Relaxed structures: Fm-3m Au(100) on Pm-3m Na3OCl(100)

9 cells of Au(100) on 4 of Na3OCl(100), with [01-1] along [010]; the film is strained by +1.6% and +1.6% in the plane and −3.0% along its normal. The learned potential PET-MAD placed the film on the substrate, for up to three pairs of terminations. DFT then relaxed up to 6 Å on each side of the interface, with the rest of the substrate held and the rest of the film rigid, and the same atoms of each slab alone.

The interface (Au54Cl20Na60O20), relaxed in r2SCAN+rVV10:
154
Lattice="8.8654 0 0 0 8.8654 0 0 0 46.08" pbc="T T F"
Na 2.217 2.217 6.757
Na 6.649 2.217 6.757
Na 2.217 6.65 6.757
Na 6.649 6.65 6.757
Cl 4.425 0.002 6.863
Cl 8.857 0.002 6.863
Cl 4.425 4.435 6.863
Cl 8.857 4.435 6.863
O 2.216 2.218 8.934
Na 4.432 2.222 8.949
O 6.648 2.218 8.934
Na 8.864 2.222 8.949
O 2.216 6.651 8.934
Na 4.432 6.655 8.949
O 6.648 6.651 8.934
Na 8.864 6.655 8.949
Na 2.204 0.002 8.954
Na 6.637 0.002 8.954
Na 2.204 4.434 8.954
Na 6.637 4.434 8.954
Cl 4.429 0.008 11.159
Cl 8.862 0.008 11.159
Na 2.211 2.21 11.154
Na 6.644 2.21 11.154
Cl 4.429 4.44 11.159
Cl 8.862 4.44 11.159
Na 2.211 6.643 11.154
Na 6.644 6.643 11.154
Na 2.216 0 13.367
Na 6.649 0 13.367
Na 0 2.216 13.367
O 2.216 2.216 13.367
Na 4.433 2.216 13.367
O 6.649 2.216 13.367
Na 2.216 4.433 13.367
Na 6.649 4.433 13.367
Na 0 6.649 13.367
O 2.216 6.649 13.367
Na 4.433 6.649 13.367
O 6.649 6.649 13.367
Cl 0 0 15.584
Cl 4.433 0 15.584
Na 2.216 2.216 15.584
Na 6.649 2.216 15.584
Cl 0 4.433 15.584
Cl 4.433 4.433 15.584
Na 2.216 6.649 15.584
Na 6.649 6.649 15.584
Na 2.216 0 17.8
Na 6.649 0 17.8
Na 0 2.216 17.8
O 2.216 2.216 17.8
Na 4.433 2.216 17.8
O 6.649 2.216 17.8
Na 2.216 4.433 17.8
Na 6.649 4.433 17.8
Na 0 6.649 17.8
O 2.216 6.649 17.8
Na 4.433 6.649 17.8
O 6.649 6.649 17.8
Cl 0 0 20.016
Cl 4.433 0 20.016
Na 2.216 2.216 20.016
Na 6.649 2.216 20.016
Cl 0 4.433 20.016
Cl 4.433 4.433 20.016
Na 2.216 6.649 20.016
Na 6.649 6.649 20.016
Na 2.216 0 22.233
Na 6.649 0 22.233
Na 0 2.216 22.233
O 2.216 2.216 22.233
Na 4.433 2.216 22.233
O 6.649 2.216 22.233
Na 2.216 4.433 22.233
Na 6.649 4.433 22.233
Na 0 6.649 22.233
O 2.216 6.649 22.233
Na 4.433 6.649 22.233
O 6.649 6.649 22.233
Cl 0.012 4.406 24.338
Na 2.246 2.124 24.449
Na 6.62 2.105 24.441
Cl 8.858 8.857 24.366
Cl 4.441 0.001 24.496
Cl 4.433 4.396 24.495
Na 2.147 6.751 24.459
Na 6.719 6.763 24.465
Na 7.119 4.417 26.542
O 2.19 2.188 26.634
O 6.676 2.186 26.617
Na 1.75 4.415 26.59
O 2.184 6.631 26.629
Na 0.001 1.623 26.704
O 6.682 6.621 26.65
Na 4.433 2.666 26.79
Na 4.44 6.239 26.785
Na 2.688 8.863 27.04
Na 6.166 8.853 27.016
Na 8.86 7.07 27.115
Au 1.808 2.511 28.8
Au 7.051 2.557 28.758
Au 2.268 6.328 28.813
Au 6.644 6.226 28.857
Au 0.057 4.643 29.387
Au 4.425 8.25 29.549
Au 4.434 2.188 29.595
Au 1.235 8.719 29.645
Au 7.432 8.735 29.646
Au 4.409 4.895 29.724
Au 8.822 2.071 30.906
Au 2.298 3.864 31.14
Au 6.612 3.917 31.066
Au 8.785 6.75 31.235
Au 2.829 6.766 31.398
Au 5.892 6.753 31.424
Au 2.858 0.973 31.488
Au 5.891 0.984 31.546
Au 1.365 2.401 33.332
Au 7.369 2.43 33.327
Au 4.354 2.48 33.313
Au 1.36 5.332 33.313
Au 4.346 5.271 33.258
Au 7.355 5.336 33.328
Au 1.351 8.303 33.287
Au 7.384 8.302 33.303
Au 4.356 8.26 33.351
Au 2.883 0.913 35.304
Au 5.838 0.913 35.304
Au 8.793 0.913 35.304
Au 2.883 3.868 35.304
Au 5.838 3.868 35.304
Au 8.793 3.868 35.304
Au 2.883 6.823 35.304
Au 5.838 6.823 35.304
Au 8.793 6.823 35.304
Au 1.403 2.384 37.316
Au 4.358 2.384 37.316
Au 7.313 2.384 37.316
Au 1.403 5.339 37.316
Au 4.358 5.339 37.316
Au 7.313 5.339 37.316
Au 1.403 8.294 37.316
Au 4.358 8.294 37.316
Au 7.313 8.294 37.316
Au 2.882 0.908 39.286
Au 5.837 0.908 39.286
Au 8.793 0.908 39.286
Au 2.882 3.863 39.286
Au 5.837 3.863 39.286
Au 8.793 3.863 39.286
Au 2.882 6.818 39.286
Au 5.837 6.818 39.286
Au 8.793 6.818 39.286

The strained slab of Fm-3m Au(100) alone (Au54), relaxed in r2SCAN+rVV10:
54
Lattice="8.8654 0 0 0 8.8654 0 0 0 23.04" pbc="T T F"
Au 1.403 2.388 6.653
Au 4.358 2.387 6.653
Au 7.314 2.387 6.653
Au 1.403 5.342 6.653
Au 4.358 5.342 6.653
Au 7.313 5.342 6.653
Au 1.404 8.297 6.653
Au 4.358 8.297 6.653
Au 7.313 8.297 6.653
Au 2.88 0.91 8.575
Au 5.835 0.909 8.574
Au 8.791 0.909 8.574
Au 2.88 3.865 8.575
Au 5.835 3.864 8.575
Au 8.79 3.865 8.575
Au 2.88 6.819 8.575
Au 5.835 6.82 8.575
Au 8.79 6.82 8.574
Au 1.401 2.387 10.55
Au 7.312 2.387 10.55
Au 7.312 5.342 10.55
Au 1.401 8.298 10.55
Au 4.357 8.298 10.55
Au 7.312 8.297 10.55
Au 4.357 2.387 10.55
Au 1.401 5.343 10.55
Au 4.357 5.342 10.55
Au 2.878 0.909 12.52
Au 5.833 0.909 12.52
Au 8.788 0.909 12.52
Au 2.878 3.864 12.52
Au 5.833 3.864 12.52
Au 8.788 3.864 12.52
Au 2.878 6.819 12.52
Au 5.833 6.819 12.52
Au 8.788 6.819 12.52
Au 1.398 2.381 14.532
Au 4.353 2.381 14.532
Au 7.309 2.381 14.532
Au 1.398 5.336 14.532
Au 4.353 5.336 14.532
Au 7.309 5.336 14.532
Au 1.398 8.291 14.532
Au 4.353 8.291 14.532
Au 7.309 8.291 14.532
Au 2.878 0.905 16.502
Au 5.833 0.905 16.502
Au 8.788 0.905 16.502
Au 2.878 3.86 16.502
Au 5.833 3.86 16.502
Au 8.788 3.86 16.502
Au 2.878 6.815 16.502
Au 5.833 6.815 16.502
Au 8.788 6.815 16.502

The interface (Au54Cl20Na60O20), relaxed in r2SCAN+rVV10:
154
Lattice="8.8654 0 0 0 8.8654 0 0 0 46.08" pbc="T T F"
Na 2.219 0 6.704
Na 6.651 0 6.704
Na 0.001 2.216 6.706
O 2.213 2.216 6.742
Na 4.433 2.216 6.706
O 6.645 2.216 6.742
Na 2.219 4.433 6.704
Na 6.651 4.433 6.704
Na 0.001 6.649 6.706
O 2.213 6.649 6.742
Na 4.433 6.649 6.706
O 6.645 6.649 6.742
Cl 4.425 0.006 8.904
Cl 8.858 0.006 8.904
Cl 4.425 4.439 8.904
Cl 8.858 4.439 8.904
Na 2.211 2.211 8.954
Na 6.644 2.211 8.954
Na 2.211 6.644 8.954
Na 6.644 6.644 8.954
Na 2.216 0 11.172
Na 6.649 0 11.172
Na 0 2.216 11.172
O 2.216 2.216 11.172
Na 4.433 2.216 11.172
O 6.649 2.216 11.172
Na 2.216 4.433 11.172
Na 6.649 4.433 11.172
Na 0 6.649 11.172
O 2.216 6.649 11.172
Na 4.433 6.649 11.172
O 6.649 6.649 11.172
Cl 0 0 13.389
Cl 4.433 0 13.389
Na 2.216 2.216 13.389
Na 6.649 2.216 13.389
Cl 0 4.433 13.389
Cl 4.433 4.433 13.389
Na 2.216 6.649 13.389
Na 6.649 6.649 13.389
Na 2.216 0 15.605
Na 6.649 0 15.605
Na 0 2.216 15.605
O 2.216 2.216 15.605
Na 4.433 2.216 15.605
O 6.649 2.216 15.605
Na 2.216 4.433 15.605
Na 6.649 4.433 15.605
Na 0 6.649 15.605
O 2.216 6.649 15.605
Na 4.433 6.649 15.605
O 6.649 6.649 15.605
Cl 0 0 17.821
Cl 4.433 0 17.821
Na 2.216 2.216 17.821
Na 6.649 2.216 17.821
Cl 0 4.433 17.821
Cl 4.433 4.433 17.821
Na 2.216 6.649 17.821
Na 6.649 6.649 17.821
Na 2.216 0 20.038
Na 6.649 0 20.038
Na 0 2.216 20.038
O 2.216 2.216 20.038
Na 4.433 2.216 20.038
O 6.649 2.216 20.038
Na 2.216 4.433 20.038
Na 6.649 4.433 20.038
Na 0 6.649 20.038
O 2.216 6.649 20.038
Na 4.433 6.649 20.038
O 6.649 6.649 20.038
Na 2.219 2.222 22.266
Na 6.659 2.222 22.265
Cl 0.005 4.438 22.256
Cl 4.429 4.454 22.251
Na 2.276 6.64 22.266
Na 6.582 6.638 22.267
Cl 4.405 8.842 22.252
Cl 0.032 8.858 22.256
Na 8.859 6.65 24.355
Na 2.245 8.864 24.45
Na 0.007 2.209 24.486
O 2.225 2.213 24.498
Na 4.445 2.229 24.5
O 6.66 2.209 24.485
Na 2.22 4.426 24.496
Na 6.657 4.426 24.509
O 2.211 6.644 24.509
O 6.65 6.647 24.498
Na 6.633 8.864 24.481
Na 4.433 6.628 24.594
Cl 8.84 0.015 26.532
Cl 4.488 0.056 26.546
Cl 4.501 4.354 26.547
Cl 8.843 4.404 26.532
Na 2.247 2.193 26.719
Na 6.654 2.2 26.725
Na 2.035 6.667 26.707
Na 6.745 6.659 26.718
Au 5.313 0.607 29.309
Au 8.293 0.612 29.288
Au 5.312 3.594 29.332
Au 8.292 3.59 29.307
Au 2.374 0.618 29.46
Au 2.374 3.577 29.475
Au 5.331 6.53 29.474
Au 8.29 6.53 29.462
Au 2.382 6.528 29.575
Au 6.811 2.093 31.227
Au 0.842 2.094 31.314
Au 3.898 2.093 31.328
Au 6.813 5.007 31.329
Au 6.813 8.062 31.316
Au 0.861 5.018 31.379
Au 3.886 5.02 31.389
Au 0.86 8.046 31.37
Au 3.888 8.045 31.38
Au 2.373 0.633 33.314
Au 5.348 0.634 33.32
Au 8.272 0.634 33.319
Au 2.373 3.558 33.315
Au 5.348 3.557 33.32
Au 8.272 3.557 33.319
Au 2.374 6.532 33.314
Au 5.348 6.532 33.315
Au 8.273 6.532 33.314
Au 0.899 2.096 35.286
Au 3.854 2.096 35.286
Au 6.809 2.096 35.286
Au 0.899 5.051 35.286
Au 3.854 5.051 35.286
Au 6.809 5.051 35.286
Au 0.899 8.006 35.286
Au 3.854 8.006 35.286
Au 6.809 8.006 35.286
Au 2.374 0.612 37.298
Au 5.329 0.612 37.298
Au 8.284 0.612 37.298
Au 2.374 3.567 37.298
Au 5.329 3.567 37.298
Au 8.284 3.567 37.298
Au 2.374 6.523 37.298
Au 5.329 6.523 37.298
Au 8.284 6.523 37.298
Au 0.898 2.091 39.268
Au 3.854 2.091 39.268
Au 6.809 2.091 39.268
Au 0.898 5.046 39.268
Au 3.854 5.046 39.268
Au 6.809 5.046 39.268
Au 0.898 8.002 39.268
Au 3.854 8.002 39.268
Au 6.809 8.002 39.268
